Relaxed surfaces of Ta9Au2 (I4/mmm)

Miller indices refer to the conventional cell with roughly a = 3.3 Å, c = 35.4 Å. A slab's termination, or an adsorbate's site, needn't be the most stable one. Unless it was free, the lattice is the bulk crystal's, which may come from another functional.

A (001) slab (2 Au and 9 Ta atoms), relaxed in r2SCAN with the first 5 atoms held:
11
Lattice="3.3575 0 0 0 3.3575 0 0 0 30.7078" pbc="T T F"
Ta 1.679 1.679 12.199
Ta 0 0 13.77
Au 1.679 1.679 15.357
Ta 0 0 16.974
Ta 1.679 1.679 18.498
Au 0 0 7.499
Ta 1.679 1.679 9.026
Ta 0 0 10.598
Ta 0 0 20.121
Ta 1.679 1.679 21.772
Ta 0 0 23.151

A (001) slab (2 Au and 9 Ta atoms), relaxed in r2SCAN with the first 5 atoms held:
11
Lattice="3.3575 0 0 0 3.3575 0 0 0 30.738" pbc="T T F"
Ta 1.679 1.679 12.183
Au 0 0 13.77
Ta 1.679 1.679 15.387
Ta 0 0 16.911
Ta 1.679 1.679 18.529
Ta 0 0 7.567
Ta 1.679 1.679 8.969
Ta 0 0 10.591
Ta 0 0 20.158
Ta 1.679 1.679 21.685
Au 0 0 23.237

A (110) slab (10 Au and 45 Ta atoms), relaxed in r2SCAN:
55
Lattice="4.7482 0 0 -2.3741 17.4247 0 0 0 24.3963" pbc="T T F"
Au 2.375 4.759 7.426
Au -0.001 12.666 7.426
Ta 0 0 7.535
Ta 2.374 1.576 7.548
Ta 0 3.056 7.52
Ta 2.374 8.003 7.544
Ta 0 9.422 7.544
Ta 2.374 14.368 7.52
Ta 0 15.849 7.548
Ta 0 6.402 7.567
Ta 2.374 11.022 7.567
Ta 0 1.619 9.841
Ta 2.374 3.15 9.781
Ta 2.374 6.33 9.771
Ta 0 11.095 9.771
Ta 0 14.275 9.781
Ta 2.374 15.805 9.841
Ta 2.374 0 9.856
Au -0.001 4.736 9.877
Ta 0 7.899 9.859
Ta 2.374 9.526 9.859
Au 2.375 12.689 9.877
Ta 0 0 12.198
Ta 2.375 1.632 12.198
Ta 0 3.144 12.198
Au 2.376 4.768 12.198
Ta 0.001 6.344 12.198
Ta 2.374 7.911 12.198
Ta 0 9.514 12.198
Ta 2.373 11.081 12.198
Au -0.002 12.656 12.198
Ta 2.374 14.281 12.198
Ta -0.001 15.792 12.198
Ta 2.374 0 14.541
Au -0.001 4.736 14.52
Ta 0 7.899 14.538
Ta 2.374 9.526 14.538
Au 2.375 12.689 14.52
Ta 0 1.619 14.555
Ta 2.374 3.15 14.616
Ta 2.374 6.33 14.626
Ta 0 11.095 14.626
Ta 0 14.275 14.616
Ta 2.374 15.805 14.555
Ta 2.374 1.576 16.849
Ta 0 6.402 16.83
Ta 2.374 11.022 16.83
Ta 0 15.849 16.849
Ta 0 0 16.861
Ta 0 3.056 16.877
Ta 2.374 8.003 16.852
Ta 0 9.422 16.852
Ta 2.374 14.368 16.877
Au 2.375 4.759 16.97
Au -0.001 12.666 16.97

A (1 0 11) slab (10 Au and 45 Ta atoms), relaxed in r2SCAN:
55
Lattice="3.3575 0 0 -1.6787 25.3893 0 0 0 24.1661" pbc="T T F"
Ta 1.679 3.739 7.447
Au 0 6.137 7.415
Ta 0 1.557 7.507
Ta 1.679 17.579 7.477
Au 0 19.984 7.461
Ta 1.679 8.591 7.612
Ta 0 10.834 7.589
Ta 0 15.393 7.553
Ta 1.679 22.403 7.61
Ta 0 24.657 7.603
Ta 1.679 13.12 7.685
Ta 1.679 1.522 9.72
Au 0 3.882 9.692
Ta 1.679 6.158 9.656
Au 0 17.754 9.728
Ta 1.679 20.006 9.703
Ta 0 8.453 9.78
Ta 1.679 15.381 9.761
Ta 0 22.304 9.821
Ta 1.679 10.759 9.867
Ta 0 13.07 9.908
Ta 1.679 24.587 9.85
Ta 1.679 3.69 11.989
Ta 0 5.965 11.957
Ta 1.679 17.543 12.016
Ta 0 19.842 12.03
Au 0 1.364 12.054
Ta 1.679 8.296 12.083
Au 0 15.227 12.112
Ta 1.679 22.139 12.136
Ta 0 24.438 12.15
Ta 0 10.627 12.209
Ta 1.679 12.902 12.177
Ta 0 3.521 14.258
Ta 1.679 5.833 14.299
Ta 0 17.394 14.316
Ta 1.679 19.676 14.345
Ta 1.679 1.21 14.406
Ta 0 8.138 14.386
Ta 1.679 15.069 14.446
Au 1.679 24.227 14.438
Ta 1.679 10.433 14.511
Au 0 12.709 14.474
Ta 0 21.975 14.463
Ta 1.679 3.472 16.481
Ta 0 1.198 16.613
Ta 0 5.758 16.577
Ta 1.679 8 16.554
Ta 1.679 17.324 16.563
Ta 0 19.577 16.556
Ta 1.679 12.852 16.719
Ta 0 15.035 16.659
Au 1.679 21.997 16.705
Ta 0 24.402 16.689
Au 0 10.455 16.751

A (107) slab (16 Au and 72 Ta atoms), relaxed in r2SCAN:
88
Lattice="3.3575 0 0 0 42.0337 0 0 0 26.0344" pbc="T T F"
Ta 0 42.024 7.826
Ta 1.679 9.38 7.955
Ta 0 30.49 7.991
Ta 0 18.704 8.239
Ta 1.679 39.81 8.164
Ta 0 7.208 8.335
Ta 1.679 28.316 8.341
Ta 1.679 16.562 8.553
Ta 0 37.606 8.644
Au 1.679 4.845 8.693
Au 0 25.931 8.658
Au 0 14.183 8.842
Au 1.679 35.238 8.938
Ta 0 2.508 9.034
Ta 1.679 23.616 9.115
Ta 1.679 11.868 9.212
Ta 0 32.944 9.334
Ta 0 21.486 9.716
Ta 1.679 0.418 9.934
Ta 0 9.757 10.106
Ta 1.679 30.819 10.157
Ta 1.679 19.202 10.314
Ta 0 40.196 10.405
Ta 1.679 7.519 10.531
Ta 0 28.579 10.539
Ta 0 16.903 10.704
Ta 1.679 37.917 10.787
Ta 0 5.254 10.903
Ta 1.679 26.309 10.886
Ta 1.679 14.593 11.051
Ta 0 35.606 11.156
Au 0 24.091 11.308
Au 1.679 3.049 11.355
Au 0 12.374 11.538
Au 1.679 33.388 11.7
Ta 1.679 21.824 11.997
Ta 0 0.804 12.185
Ta 1.679 10.162 12.381
Ta 0 31.174 12.425
Ta 0 19.603 12.619
Ta 1.679 40.592 12.72
Ta 0 7.886 12.839
Ta 1.679 28.904 12.846
Ta 1.679 17.268 12.982
Ta 0 38.273 13.053
Ta 1.679 5.622 13.195
Ta 0 26.638 13.188
Ta 0 14.949 13.315
Ta 1.679 35.938 13.415
Ta 1.679 24.368 13.61
Ta 0 3.346 13.653
Ta 1.679 12.704 13.849
Ta 0 33.718 14.037
Au 0 22.154 14.334
Au 1.679 1.134 14.497
Au 0 10.459 14.68
Au 1.679 31.451 14.726
Ta 1.679 19.936 14.878
Ta 0 40.948 14.983
Ta 1.679 8.254 15.132
Ta 0 29.232 15.148
Ta 0 17.624 15.248
Ta 1.679 38.639 15.331
Ta 0 5.989 15.503
Ta 1.679 26.963 15.495
Ta 1.679 15.345 15.63
Ta 0 36.34 15.721
Ta 1.679 3.751 15.928
Ta 0 24.723 15.878
Ta 0 13.09 16.1
Ta 1.679 34.056 16.318
Ta 1.679 22.597 16.701
Ta 0 1.64 16.822
Ta 0 31.925 16.92
Ta 1.679 11 17.001
Au 0 20.304 17.096
Au 1.679 41.359 17.192
Au 0 8.663 17.341
Ta 1.679 17.935 17.39
Au 1.679 29.611 17.376
Ta 0 38.98 17.481
Ta 1.679 6.3 17.699
Ta 0 27.226 17.693
Ta 1.679 36.837 17.796
Ta 0 15.731 17.871
Ta 1.679 25.052 18.044
Ta 0 4.128 18.08
Ta 1.679 13.517 18.209

A (001) slab (2 Au and 9 Ta atoms), relaxed in RPBE with the first 6 atoms held:
11
Lattice="3.3929 0 0 0 3.3929 0 0 0 30.9027" pbc="T T F"
Au 0 0 6.228
Ta 1.696 1.696 7.81
Ta 0 0 9.389
Ta 1.696 1.696 11.01
Ta 0 0 12.593
Au 1.696 1.696 14.21
Ta 0 0 15.861
Ta 1.696 1.696 17.395
Ta 0 0 19.035
Ta 1.696 1.696 20.704
Ta 0 0 22.099

A (001) slab with CO added as an adsorbate (8 Au, 1 C, 1 O and 36 Ta atoms), relaxed in RPBE with the first 24 atoms held:
46
Lattice="6.7859 0 0 0 6.7859 0 0 0 30.9027" pbc="T T F"
Au 0 0 6.228
Au 3.393 0 6.228
Au 0 3.393 6.228
Au 3.393 3.393 6.228
Ta 1.696 1.696 7.81
Ta 5.089 1.696 7.81
Ta 1.696 5.089 7.81
Ta 5.089 5.089 7.81
Ta 0 0 9.389
Ta 3.393 0 9.389
Ta 0 3.393 9.389
Ta 3.393 3.393 9.389
Ta 1.696 1.696 11.01
Ta 5.089 1.696 11.01
Ta 1.696 5.089 11.01
Ta 5.089 5.089 11.01
Ta 0 0 12.593
Ta 3.393 0 12.593
Ta 0 3.393 12.593
Ta 3.393 3.393 12.593
Au 1.696 1.696 14.21
Au 5.089 1.696 14.21
Au 1.696 5.089 14.21
Au 5.089 5.089 14.21
Ta 0 0.001 15.872
Ta 0 3.392 15.872
Ta 3.393 3.394 15.872
Ta 3.393 6.785 15.872
Ta 1.7 1.696 17.389
Ta 5.091 1.696 17.401
Ta 1.697 5.089 17.395
Ta 5.091 5.089 17.404
Ta 3.429 3.423 19.045
Ta 6.759 3.428 19.022
Ta 3.429 6.755 19.045
Ta 6.759 6.75 19.022
Ta 1.717 1.696 20.504
Ta 5.097 1.696 20.74
Ta 1.697 5.089 20.737
Ta 5.089 5.089 20.794
Ta 0.13 0.085 22.204
Ta 0.131 3.308 22.204
Ta 3.26 0.146 22.252
Ta 3.26 3.246 22.252
C 1.548 1.696 22.82
O 2.779 1.696 23.654
